Relaxed crystal structures

NaLiNi2O4 (C2/m), relaxed in r2SCAN+U:
{"group": "C2/m", "cell": {"a": 5.232, "b": 2.802, "c": 10.677, "beta": 111.67}, "sites": [["Li", "2a", 0, 0, 0], ["Na", "2c", 0, 0, 0.5], ["Ni", "4i", 0.4859, 0, 0.2356], ["O", "4i", 0.2065, 0, 0.3403], ["O", "4i", 0.7668, 0, 0.1296]]}

LiBa2NiO4 (I-4), relaxed in r2SCAN+U:
{"group": "I-4", "cell": {"a": 5.864, "c": 7.05}, "sites": [["Ni", "2a", 0, 0, 0], ["Li", "2c", 0, 0.5, 0.25], ["Ba", "2b", 0, 0, 0.5], ["Ba", "2d", 0, 0.5, 0.75], ["O", "8g", 0.1539, 0.2328, 0.1282]]}

LiBa2AlO4 (I-4), relaxed in r2SCAN+U:
{"group": "I-4", "cell": {"a": 5.754, "c": 7.279}, "sites": [["Al", "2a", 0, 0, 0], ["Li", "2c", 0, 0.5, 0.25], ["Ba", "2b", 0, 0, 0.5], ["Ba", "2d", 0, 0.5, 0.75], ["O", "8g", 0.1462, 0.2221, 0.1263]]}

Li2NiO2F (Immm), relaxed in r2SCAN+U:
{"group": "Immm", "cell": {"a": 2.764, "b": 8.508, "c": 4.281}, "sites": [["Ni", "2a", 0, 0, 0], ["F", "2c", 0.5, 0.5, 0], ["Li", "4g", 0, 0.3239, 0], ["O", "4h", 0, 0.3506, 0.5]]}
